Relaxed crystal structures

SrNbWO6 (P4/nmm), relaxed in r2SCAN:
{"group": "P4/nmm", "origin": 2, "cell": {"a": 5.542, "c": 7.867}, "sites": [["Sr", "2a", 0.75, 0.25, 0], ["Nb", "2c", 0.25, 0.25, 0.2615], ["W", "2c", 0.25, 0.25, 0.7424], ["O", "2c", 0.25, 0.25, 0.5067], ["O", "2c", 0.25, 0.25, 0.9986], ["O", "8j", 0.0039, 0.0039, 0.7597]]}

SrNbWO6 (P21/c), relaxed in r2SCAN:
{"group": "P2_1/n", "cell": {"a": 5.674, "b": 10.73, "c": 7.682, "beta": 89.58}, "sites": [["Sr", "4e", 0.534, 0.0525, 0.26], ["W", "4e", 0.0368, 0.1208, 1.0093], ["Nb", "4e", 0.0522, 0.1452, 0.5219], ["O", "4e", 0.255, 0.9726, 0.0388], ["O", "4e", 0.2165, 0.9785, 0.4686], ["O", "4e", 0.3416, 0.2217, 0.0447], ["O", "4e", 0.3477, 0.224, 0.4565], ["O", "4e", 0.9784, 0.1364, 0.2407], ["O", "4e", 0.1345, 0.1279, 0.7623]]}

SrNb2O6 (P4/mmm), relaxed in r2SCAN:
{"group": "P4/mmm", "cell": {"a": 3.934, "c": 7.983}, "sites": [["Sr", "1a", 0, 0, 0], ["Nb", "2h", 0.5, 0.5, 0.2607], ["O", "1c", 0.5, 0.5, 0], ["O", "1d", 0.5, 0.5, 0.5], ["O", "4i", 0, 0.5, 0.233]]}

SrNbWO6 (Amm2), relaxed in r2SCAN:
{"group": "Amm2", "cell": {"a": 3.887, "b": 17.576, "c": 17.577}, "sites": [["Sr", "4d", 0, 0.2491, 0.75], ["Sr", "2a", 0, 0, 0.8313], ["Sr", "4d", 0, 0.3305, -0.0131], ["W", "2b", 0.5, 0, -0.0006], ["W", "4e", 0.5, 0.1053, 0.3119], ["W", "4e", 0.5, 0.1824, 0.106], ["Nb", "2b", 0.5, 0, 0.4955], ["Nb", "4e", 0.5, 0.1057, 0.6812], ["Nb", "4e", 0.5, 0.1826, 0.8954], ["O", "2a", 0, 0, -0.0067], ["O", "2a", 0, 0, 0.4991], ["O", "4d", 0, 0.1094, 0.3134], ["O", "4d", 0, 0.1864, 0.1067], ["O", "4d", 0, 0.1074, 0.6929], ["O", "4d", 0, 0.192, 0.8971], ["O", "2b", 0.5, 0, 0.2924], ["O", "2b", 0.5, 0, 0.7266], ["O", "4e", 0.5, 0.2298, 0.0016], ["O", "4e", 0.5, 0.0829, 0.065], ["O", "4e", 0.5, 0.0732, 0.9108], ["O", "4e", 0.5, 0.0842, 0.4234], ["O", "4e", 0.5, 0.0842, 0.574], ["O", "4e", 0.5, 0.1444, 0.2098], ["O", "4e", 0.5, 0.1528, 0.787], ["O", "4e", 0.5, 0.2119, 0.35], ["O", "4e", 0.5, 0.2145, 0.6502]]}

SrNb2O6 (Amm2), relaxed in r2SCAN:
{"group": "Amm2", "cell": {"a": 3.901, "b": 17.769, "c": 17.923}, "sites": [["Sr", "4d", 0, 0.2485, 0.75], ["Sr", "2a", 0, 0, 0.8384], ["Sr", "4d", 0, 0.3274, -0.0372], ["Nb", "2b", 0.5, 0, 0.0094], ["Nb", "4e", 0.5, 0.106, 0.3121], ["Nb", "4e", 0.5, 0.189, 0.1019], ["Nb", "2b", 0.5, 0, 0.4959], ["Nb", "4e", 0.5, 0.1029, 0.6818], ["Nb", "4e", 0.5, 0.1779, 0.8937], ["O", "2a", 0, 0, -0.007], ["O", "2a", 0, 0, 0.5036], ["O", "4d", 0, 0.116, 0.3254], ["O", "4d", 0, 0.1941, 0.1154], ["O", "4d", 0, 0.1065, 0.7012], ["O", "4d", 0, 0.1907, 0.9027], ["O", "2b", 0.5, 0, 0.2931], ["O", "2b", 0.5, 0, 0.7321], ["O", "4e", 0.5, 0.2307, 0.0052], ["O", "4e", 0.5, 0.0842, 0.0745], ["O", "4e", 0.5, 0.0734, 0.9169], ["O", "4e", 0.5, 0.0833, 0.4302], ["O", "4e", 0.5, 0.0785, 0.5826], ["O", "4e", 0.5, 0.1508, 0.2188], ["O", "4e", 0.5, 0.1536, 0.7928], ["O", "4e", 0.5, 0.2124, 0.3605], ["O", "4e", 0.5, 0.2113, 0.658]]}

SrNbWO6 (P21/c), relaxed in r2SCAN:
{"group": "P2_1/c", "cell": {"a": 7.635, "b": 5.61, "c": 11.056, "beta": 90.11}, "sites": [["Sr", "4e", 0.2523, 0.5407, 0.0422], ["W", "4e", -0.0001, 0.0508, 0.1396], ["Nb", "4e", 0.5036, 0.0359, 0.1425], ["O", "4e", 0.033, 0.2182, 0.9819], ["O", "4e", 0.4671, 0.2192, 0.9756], ["O", "4e", 0.0404, 0.334, 0.2294], ["O", "4e", 0.4575, 0.3639, 0.2106], ["O", "4e", 0.2457, 0.9729, 0.144], ["O", "4e", 0.7556, 0.122, 0.1317]]}

SrNbWO6 (P21/m), relaxed in r2SCAN:
{"group": "P2_1/m", "cell": {"a": 10.968, "b": 7.647, "c": 5.594, "beta": 90.25}, "sites": [["Sr", "2e", 0.0366, 0.25, 0.5392], ["Sr", "2e", 0.4615, 0.75, 0.0431], ["W", "4f", 0.1434, 0.9982, 0.042], ["Nb", "4f", 0.3583, 0.0024, 0.5372], ["O", "4f", 0.976, 0.0291, 0.2129], ["O", "4f", 0.5233, 0.9655, 0.7204], ["O", "4f", 0.2058, 0.0391, 0.3598], ["O", "4f", 0.2849, 0.9604, 0.8667], ["O", "2e", 0.147, 0.25, 0.9822], ["O", "2e", 0.1337, 0.75, 0.1094], ["O", "2e", 0.3518, 0.75, 0.4664], ["O", "2e", 0.3658, 0.25, 0.6233]]}

SrNbWO6 (Pmn21), relaxed in r2SCAN:
{"group": "Pmn2_1", "cell": {"a": 7.633, "b": 11.041, "c": 5.599}, "sites": [["Sr", "2a", 0, 0.7963, 0.54], ["Sr", "2a", 0.5, 0.7102, 0.4585], ["W", "4b", 0.7487, 0.8889, 0.0408], ["Nb", "4b", 0.7533, 0.6075, 0.9541], ["O", "4b", 0.7832, 0.7296, 0.2138], ["O", "4b", 0.7184, 0.7741, 0.7741], ["O", "4b", 0.7813, 0.9749, 0.3347], ["O", "4b", 0.7, 0.5368, 0.6327], ["O", "2a", 0, 0.8916, 0.9826], ["O", "2a", 0.5, 0.8829, 0.1043], ["O", "2a", 0.5, 0.6048, 0.0296], ["O", "2a", 0, 0.6218, 0.8585]]}

SrNbWO6 (P4mm), relaxed in r2SCAN:
{"group": "P4mm", "cell": {"a": 3.905, "c": 7.918}, "sites": [["Sr", "1a", 0, 0, 0], ["Nb", "1b", 0.5, 0.5, 0.262], ["W", "1b", 0.5, 0.5, 0.7397], ["O", "1b", 0.5, 0.5, 0.9881], ["O", "1b", 0.5, 0.5, 0.5003], ["O", "2c", 0.5, 0, 0.2289], ["O", "2c", 0.5, 0, 0.751]]}

SrNbWO6 (P42/mmc), relaxed in r2SCAN:
{"group": "P4_2/mmc", "cell": {"a": 5.545, "c": 7.864}, "sites": [["Sr", "2e", 0, 0, 0.25], ["Nb", "2c", 0, 0.5, 0], ["W", "2d", 0, 0.5, 0.5], ["O", "4i", 0, 0.5, 0.2542], ["O", "8q", 0.2445, 0.2368, 0]]}

SrNbWO6 (Pnma), relaxed in r2SCAN:
{"group": "Pnma", "cell": {"a": 22.348, "b": 7.744, "c": 5.53}, "sites": [["Sr", "4c", 0.0304, 0.25, 0.5374], ["Sr", "4c", 0.1875, 0.25, 0.0402], ["Nb", "8d", 0.069, 0.9907, 0.037], ["W", "8d", 0.1892, 0.9974, 0.5396], ["O", "8d", 0.992, 0.0304, 0.23], ["O", "8d", 0.1228, 0.0335, 0.3162], ["O", "8d", 0.1341, 0.9837, 0.8089], ["O", "8d", 0.2459, 0.0114, 0.2736], ["O", "4c", 0.0708, 0.25, 0.9886], ["O", "4c", 0.0642, 0.75, 0.1262], ["O", "4c", 0.1901, 0.25, 0.5702], ["O", "4c", 0.1898, 0.75, 0.5113]]}

SrNbWO6 (P212121), relaxed in r2SCAN:
{"group": "P2_12_12_1", "cell": {"a": 11.035, "b": 7.646, "c": 5.598}, "sites": [["Sr", "4a", 0.0422, 0.2494, 0.7916], ["W", "4a", 0.139, -0.0017, 0.2932], ["Nb", "4a", 0.1426, 0.5015, 0.2967], ["O", "4a", 0.9812, 0.0329, 0.4653], ["O", "4a", 0.9751, 0.4672, 0.4724], ["O", "4a", 0.2252, 0.0387, 0.5885], ["O", "4a", 0.2104, 0.4582, 0.6182], ["O", "4a", 0.1443, 0.2472, 0.2255], ["O", "4a", 0.1318, 0.7548, 0.371]]}

SrNbWO6 (P-1), relaxed in r2SCAN:
{"group": "P-1", "cell": {"a": 5.65, "b": 10.847, "c": 7.64, "alpha": 89.48, "beta": 89.86, "gamma": 89.24}, "sites": [["Sr", "2i", 0.5379, 0.0495, 0.248], ["Sr", "2i", 0.961, 0.5436, 0.2381], ["W", "2i", 0.0436, 0.1198, 0.001], ["W", "2i", 0.4629, 0.6437, 0.5], ["Nb", "2i", 0.0343, 0.1398, 0.5061], ["Nb", "2i", 0.4509, 0.6474, 0.9959], ["O", "2i", 0.2566, 0.9699, 0.0395], ["O", "2i", 0.2893, 0.4763, 0.4676], ["O", "2i", 0.2226, 0.9757, 0.4672], ["O", "2i", 0.2835, 0.4803, 0.0329], ["O", "2i", 0.3419, 0.2178, 0.0408], ["O", "2i", 0.147, 0.7094, 0.4565], ["O", "2i", 0.3606, 0.2171, 0.4626], ["O", "2i", 0.1441, 0.7225, 0.0411], ["O", "2i", 0.9784, 0.1369, 0.2464], ["O", "2i", 0.5276, 0.6473, 0.2565], ["O", "2i", 0.1172, 0.1228, 0.7554], ["O", "2i", 0.3765, 0.6363, 0.7413]]}

SrW2O6 (P4/mmm), relaxed in r2SCAN:
{"group": "P4/mmm", "cell": {"a": 3.885, "c": 7.795}, "sites": [["Sr", "1a", 0, 0, 0], ["W", "2h", 0.5, 0.5, 0.2605], ["O", "1c", 0.5, 0.5, 0], ["O", "1d", 0.5, 0.5, 0.5], ["O", "4i", 0, 0.5, 0.2451]]}

SrW2O6 (Pnma), relaxed in r2SCAN:
{"group": "Pnma", "cell": {"a": 11.066, "b": 7.607, "c": 5.615}, "sites": [["Sr", "4c", 0.0537, 0.25, 0.0376], ["W", "8d", 0.1385, 0.5014, 0.5473], ["O", "4c", 0.139, 0.25, 0.4899], ["O", "4c", 0.3676, 0.25, 0.1052], ["O", "8d", 0.0181, 0.5279, 0.2749], ["O", "8d", 0.2308, 0.0305, 0.8294]]}

SrNbWO6 (Pmn21), relaxed in r2SCAN:
{"group": "Pmn2_1", "cell": {"a": 7.742, "b": 22.245, "c": 5.517}, "sites": [["Sr", "2a", 0, 0.6522, 0.5397], ["Sr", "2a", 0, 0.8127, 0.0413], ["Sr", "2a", 0, 0.9396, 0.537], ["Sr", "2a", 0.5, 0.6022, 0.4665], ["Nb", "4b", 0.7405, 0.6953, 0.0341], ["Nb", "4b", 0.7557, 0.5549, 0.9679], ["W", "4b", 0.7417, 0.8159, 0.5386], ["W", "4b", 0.7447, 0.9383, 0.0354], ["O", "4b", 0.781, 0.6146, 0.2254], ["O", "4b", 0.7195, 0.6363, 0.7729], ["O", "4b", 0.7864, 0.7479, 0.3272], ["O", "4b", 0.7311, 0.7615, 0.8167], ["O", "4b", 0.7605, 0.8733, 0.2742], ["O", "4b", 0.7423, 0.8802, 0.7715], ["O", "4b", 0.7537, 0.9977, 0.2953], ["O", "4b", 0.7019, 0.517, 0.6419], ["O", "2a", 0, 0.6969, 0.9924], ["O", "2a", 0.5, 0.6909, 0.133], ["O", "2a", 0, 0.8205, 0.5695], ["O", "2a", 0.5, 0.813, 0.5089], ["O", "2a", 0, 0.9354, 0.0245], ["O", "2a", 0.5, 0.9404, 0.0466], ["O", "2a", 0.5, 0.5542, 0.0284], ["O", "2a", 0, 0.5619, 0.8659]]}

SrNbWO6 (P4/mmm), relaxed in r2SCAN:
{"group": "P4/mmm", "cell": {"a": 3.9, "c": 15.837}, "sites": [["Sr", "2g", 0, 0, 0.2479], ["Nb", "2h", 0.5, 0.5, 0.3798], ["W", "2h", 0.5, 0.5, 0.1182], ["O", "1c", 0.5, 0.5, 0], ["O", "1d", 0.5, 0.5, 0.5], ["O", "2h", 0.5, 0.5, 0.2446], ["O", "4i", 0, 0.5, 0.1244], ["O", "4i", 0, 0.5, 0.3633]]}

SrNbWO6 (P4/mmm), relaxed in r2SCAN:
{"group": "P4/mmm", "cell": {"a": 3.916, "c": 15.749}, "sites": [["Sr", "1a", 0, 0, 0], ["Sr", "1b", 0, 0, 0.5], ["W", "2h", 0.5, 0.5, 0.1279], ["Nb", "2h", 0.5, 0.5, 0.3687], ["O", "1c", 0.5, 0.5, 0], ["O", "1d", 0.5, 0.5, 0.5], ["O", "2h", 0.5, 0.5, 0.245], ["O", "4i", 0, 0.5, 0.1192], ["O", "4i", 0, 0.5, 0.3801]]}
